Relaxed structures from a DFT study of CH3O adsorbed on Mo(110) precovered with 5.3 Br per nm²

They can include metastable forms and reference structures, such as a clean host or a free molecule. Learned potentials proposed many of the starting structures, and made any amorphous part.

A slab (Br6CH3Mo64O), relaxed in rev-vdW-DF2 with the first 32 atoms held:
75
Lattice="10.9074 0 0 -3.6358 10.2836 0 0 0 22.5" pbc="T T F"
Mo 0 0 6
Mo 2.727 0 6
Mo 5.454 0 6
Mo 8.181 0 6
Mo -0.909 2.571 6
Mo 1.818 2.571 6
Mo 4.545 2.571 6
Mo 7.272 2.571 6
Mo -1.818 5.142 6
Mo 0.909 5.142 6
Mo 3.636 5.142 6
Mo 6.363 5.142 6
Mo -2.727 7.713 6
Mo 0 7.713 6
Mo 2.727 7.713 6
Mo 5.454 7.713 6
Mo 0.909 1.285 8.226
Mo 3.636 1.285 8.226
Mo 6.363 1.285 8.226
Mo 9.089 1.285 8.226
Mo 0 3.856 8.226
Mo 2.727 3.856 8.226
Mo 5.454 3.856 8.226
Mo 8.181 3.856 8.226
Mo -0.909 6.427 8.226
Mo 1.818 6.427 8.226
Mo 4.545 6.427 8.226
Mo 7.272 6.427 8.226
Mo -1.818 8.998 8.226
Mo 0.909 8.998 8.226
Mo 3.636 8.998 8.226
Mo 6.363 8.998 8.226
Mo 8.163 0.007 10.412
Mo -1.802 5.146 10.442
Mo 6.381 5.125 10.423
Mo 0.888 5.161 10.441
Mo -0.897 10.265 10.438
Mo 5.447 0.003 10.462
Mo 1.822 2.573 10.478
Mo 4.555 2.576 10.497
Mo 7.27 2.573 10.464
Mo 9.997 2.569 10.468
Mo 3.637 5.138 10.493
Mo 0.004 7.715 10.473
Mo 2.732 7.718 10.464
Mo 5.452 7.709 10.485
Mo 8.177 7.705 10.459
Mo -3.631 10.278 10.483
Mo 0.993 1.249 12.592
Mo 6.514 1.209 12.597
Mo 2.639 3.889 12.575
Mo 8.099 3.899 12.562
Mo 4.641 6.324 12.592
Mo -0.92 6.425 12.56
Mo 0.92 9.005 12.574
Mo 6.282 9.068 12.567
Mo 3.605 1.288 12.729
Mo 9.15 1.277 12.661
Mo 0.003 3.839 12.72
Mo 1.827 6.418 12.731
Mo 7.303 6.411 12.652
Mo -1.808 9.001 12.718
Mo 3.594 9.015 12.665
Mo 5.403 3.861 12.773
O 3.823 3.019 14.085
Br 7.427 8.095 14.737
Br -0.255 1.966 14.793
Br 6.928 2.878 14.754
Br 0.17 5.675 14.801
Br 3.514 7.342 14.755
Br -0.144 9.82 14.821
C 3.599 3.126 15.507
H 2.579 2.783 15.732
H 3.724 4.178 15.804
H 4.33 2.495 16.031

A slab (Br6CH3Mo64O), relaxed in rev-vdW-DF2 with the first 32 atoms held:
75
Lattice="10.9074 0 0 -3.6358 10.2836 0 0 0 22.5" pbc="T T F"
Mo 0 0 6
Mo 2.727 0 6
Mo 5.454 0 6
Mo 8.181 0 6
Mo -0.909 2.571 6
Mo 1.818 2.571 6
Mo 4.545 2.571 6
Mo 7.272 2.571 6
Mo -1.818 5.142 6
Mo 0.909 5.142 6
Mo 3.636 5.142 6
Mo 6.363 5.142 6
Mo -2.727 7.713 6
Mo 0 7.713 6
Mo 2.727 7.713 6
Mo 5.454 7.713 6
Mo 0.909 1.285 8.226
Mo 3.636 1.285 8.226
Mo 6.363 1.285 8.226
Mo 9.089 1.285 8.226
Mo 0 3.856 8.226
Mo 2.727 3.856 8.226
Mo 5.454 3.856 8.226
Mo 8.181 3.856 8.226
Mo -0.909 6.427 8.226
Mo 1.818 6.427 8.226
Mo 4.545 6.427 8.226
Mo 7.272 6.427 8.226
Mo -1.818 8.998 8.226
Mo 0.909 8.998 8.226
Mo 3.636 8.998 8.226
Mo 6.363 8.998 8.226
Mo 8.204 0.009 10.446
Mo 10.898 0.013 10.445
Mo 1.833 2.579 10.445
Mo 3.623 5.153 10.424
Mo 1.833 10.267 10.436
Mo 2.739 0.003 10.483
Mo -0.908 2.571 10.475
Mo 4.545 2.569 10.484
Mo 7.258 2.568 10.453
Mo -1.809 5.13 10.461
Mo 0.898 5.138 10.454
Mo 6.361 5.135 10.484
Mo 0.006 7.718 10.489
Mo 2.723 7.713 10.459
Mo 5.452 7.701 10.465
Mo 8.178 7.707 10.461
Mo -1.866 8.995 12.541
Mo 3.706 1.198 12.575
Mo 9.069 1.303 12.569
Mo 0.029 3.834 12.572
Mo 5.368 3.931 12.578
Mo 1.909 6.365 12.574
Mo 7.329 6.418 12.577
Mo 3.587 9.056 12.56
Mo 0.9 1.304 12.718
Mo 6.418 1.273 12.653
Mo 8.182 3.829 12.723
Mo 2.69 3.854 12.656
Mo -0.934 6.435 12.731
Mo 4.598 6.437 12.69
Mo 6.368 8.992 12.727
Mo 0.892 8.982 12.765
O 10.273 0.444 14.079
Br 2.575 7.863 14.721
Br 2.526 2.144 14.759
Br 6.474 2.949 14.756
Br -1.081 4.604 14.799
Br 6.208 7.212 14.813
Br -0.859 8.324 14.821
C 10.135 0.536 15.511
H 9.161 0.113 15.8
H 10.193 1.594 15.806
H -3.593 10.249 15.98

A slab (Br6CH3Mo64O), relaxed in rev-vdW-DF2 with the first 32 atoms held:
75
Lattice="10.9074 0 0 -3.6358 10.2836 0 0 0 22.5" pbc="T T F"
Mo 0 0 6
Mo 2.727 0 6
Mo 5.454 0 6
Mo 8.181 0 6
Mo -0.909 2.571 6
Mo 1.818 2.571 6
Mo 4.545 2.571 6
Mo 7.272 2.571 6
Mo -1.818 5.142 6
Mo 0.909 5.142 6
Mo 3.636 5.142 6
Mo 6.363 5.142 6
Mo -2.727 7.713 6
Mo 0 7.713 6
Mo 2.727 7.713 6
Mo 5.454 7.713 6
Mo 0.909 1.285 8.226
Mo 3.636 1.285 8.226
Mo 6.363 1.285 8.226
Mo 9.089 1.285 8.226
Mo 0 3.856 8.226
Mo 2.727 3.856 8.226
Mo 5.454 3.856 8.226
Mo 8.181 3.856 8.226
Mo -0.909 6.427 8.226
Mo 1.818 6.427 8.226
Mo 4.545 6.427 8.226
Mo 7.272 6.427 8.226
Mo -1.818 8.998 8.226
Mo 0.909 8.998 8.226
Mo 3.636 8.998 8.226
Mo 6.363 8.998 8.226
Mo 8.2 0.003 10.443
Mo 1.842 2.569 10.446
Mo 0.891 5.142 10.424
Mo -1.814 5.156 10.445
Mo 0.002 0.004 10.463
Mo -0.912 2.583 10.472
Mo 4.563 2.576 10.487
Mo 7.27 2.579 10.466
Mo 3.636 5.125 10.451
Mo 6.374 5.134 10.47
Mo 0.006 7.731 10.468
Mo 2.72 7.715 10.469
Mo 5.451 7.706 10.469
Mo 8.162 7.711 10.451
Mo -0.902 10.272 10.463
Mo 1.808 10.27 10.477
Mo 6.461 1.242 12.621
Mo 0.86 1.289 12.615
Mo 9.074 1.269 12.596
Mo 0.084 3.815 12.612
Mo 2.626 3.921 12.584
Mo -0.951 6.428 12.597
Mo 1.883 6.419 12.591
Mo 4.61 6.404 12.615
Mo 7.309 6.414 12.616
Mo -1.775 8.959 12.594
Mo 3.588 9.037 12.607
Mo 3.619 1.258 12.674
Mo 5.408 3.847 12.716
Mo 8.141 3.886 12.681
Mo 0.899 9.018 12.738
Mo 6.353 8.992 12.701
O 3.789 3.018 14.046
Br -1.057 4.816 14.741
Br 10.317 0.552 14.79
Br 6.802 2.825 14.774
Br 6.072 7.158 14.79
Br 2.362 7.937 14.754
Br -0.58 9.92 14.81
C 3.525 3.126 15.461
H 2.48 2.836 15.648
H 3.69 4.168 15.771
H 4.206 2.455 16.004

A slab (Br6CH3Mo64O), relaxed in rev-vdW-DF2 with the first 32 atoms held:
75
Lattice="10.9074 0 0 -3.6358 10.2836 0 0 0 22.5" pbc="T T F"
Mo 0 0 6
Mo 2.727 0 6
Mo 5.454 0 6
Mo 8.181 0 6
Mo -0.909 2.571 6
Mo 1.818 2.571 6
Mo 4.545 2.571 6
Mo 7.272 2.571 6
Mo -1.818 5.142 6
Mo 0.909 5.142 6
Mo 3.636 5.142 6
Mo 6.363 5.142 6
Mo -2.727 7.713 6
Mo 0 7.713 6
Mo 2.727 7.713 6
Mo 5.454 7.713 6
Mo 0.909 1.285 8.226
Mo 3.636 1.285 8.226
Mo 6.363 1.285 8.226
Mo 9.089 1.285 8.226
Mo 0 3.856 8.226
Mo 2.727 3.856 8.226
Mo 5.454 3.856 8.226
Mo 8.181 3.856 8.226
Mo -0.909 6.427 8.226
Mo 1.818 6.427 8.226
Mo 4.545 6.427 8.226
Mo 7.272 6.427 8.226
Mo -1.818 8.998 8.226
Mo 0.909 8.998 8.226
Mo 3.636 8.998 8.226
Mo 6.363 8.998 8.226
Mo 10.885 0.009 10.439
Mo -1.804 5.132 10.404
Mo 3.62 5.16 10.439
Mo 1.837 10.27 10.447
Mo 2.728 0.006 10.487
Mo 8.179 0.004 10.474
Mo -0.899 2.571 10.468
Mo 1.829 2.563 10.465
Mo 4.54 2.568 10.487
Mo 7.268 2.578 10.459
Mo 0.912 5.132 10.468
Mo 6.354 5.147 10.486
Mo -0.008 7.713 10.459
Mo 2.723 7.713 10.474
Mo 5.461 7.707 10.464
Mo 8.173 7.719 10.486
Mo 7.366 6.361 12.547
Mo 3.69 1.247 12.582
Mo 9.09 1.31 12.568
Mo -0.111 3.935 12.551
Mo 5.369 3.89 12.578
Mo 1.795 6.418 12.568
Mo 3.664 8.978 12.551
Mo -1.877 9.067 12.578
Mo 0.923 1.278 12.742
Mo 6.347 1.295 12.735
Mo 2.738 3.846 12.742
Mo 8.183 3.82 12.665
Mo -0.874 6.437 12.665
Mo 4.522 6.416 12.728
Mo 0.894 9.009 12.735
Mo 6.365 9.023 12.727
O 2.461 2.116 14.082
Br 6.21 7.178 14.741
Br 10.215 0.619 14.834
Br 6.66 3.186 14.779
Br 2.822 5.588 14.834
Br -0.784 8.084 14.779
Br 2.564 9.756 14.786
C 2.604 2.014 15.515
H 2.538 0.955 15.803
H 3.581 2.427 15.803
H 1.795 2.587 15.992

A slab (Br6Mo64), relaxed in rev-vdW-DF2 with the first 32 atoms held:
70
Lattice="10.9074 0 0 -3.6358 10.2836 0 0 0 22.5" pbc="T T F"
Mo 0 0 6
Mo 2.727 0 6
Mo 5.454 0 6
Mo 8.181 0 6
Mo -0.909 2.571 6
Mo 1.818 2.571 6
Mo 4.545 2.571 6
Mo 7.272 2.571 6
Mo -1.818 5.142 6
Mo 0.909 5.142 6
Mo 3.636 5.142 6
Mo 6.363 5.142 6
Mo -2.727 7.713 6
Mo 0 7.713 6
Mo 2.727 7.713 6
Mo 5.454 7.713 6
Mo 0.909 1.285 8.226
Mo 3.636 1.285 8.226
Mo 6.363 1.285 8.226
Mo 9.089 1.285 8.226
Mo 0 3.856 8.226
Mo 2.727 3.856 8.226
Mo 5.454 3.856 8.226
Mo 8.181 3.856 8.226
Mo -0.909 6.427 8.226
Mo 1.818 6.427 8.226
Mo 4.545 6.427 8.226
Mo 7.272 6.427 8.226
Mo -1.818 8.998 8.226
Mo 0.909 8.998 8.226
Mo 3.636 8.998 8.226
Mo 6.363 8.998 8.226
Mo 8.163 0.002 10.414
Mo 6.369 5.121 10.443
Mo 2.736 0 10.459
Mo 1.811 2.585 10.472
Mo 4.551 2.58 10.455
Mo 7.278 2.564 10.469
Mo 9.997 2.565 10.463
Mo -1.802 5.142 10.457
Mo 3.622 5.146 10.479
Mo 0.894 5.157 10.467
Mo -0.001 7.718 10.484
Mo 2.735 7.719 10.458
Mo 5.451 7.71 10.476
Mo 8.175 7.705 10.456
Mo -3.629 10.277 10.483
Mo 1.821 10.278 10.454
Mo 0.959 1.283 12.61
Mo 3.586 1.302 12.627
Mo 6.456 1.251 12.604
Mo 9.13 1.279 12.638
Mo 2.762 3.8 12.592
Mo 8.137 3.885 12.595
Mo 4.616 6.345 12.6
Mo -0.93 6.436 12.587
Mo 7.302 6.427 12.639
Mo 0.943 8.978 12.595
Mo 6.29 9.064 12.566
Mo -0.026 3.843 12.716
Mo 5.382 3.887 12.657
Mo 1.821 6.444 12.709
Mo -1.819 9 12.725
Mo 3.584 9.029 12.652
Br 6.695 2.952 14.734
Br 7.449 8.092 14.73
Br -0.331 1.978 14.789
Br 0.231 5.638 14.777
Br 3.527 7.376 14.756
Br -0.181 9.941 14.761
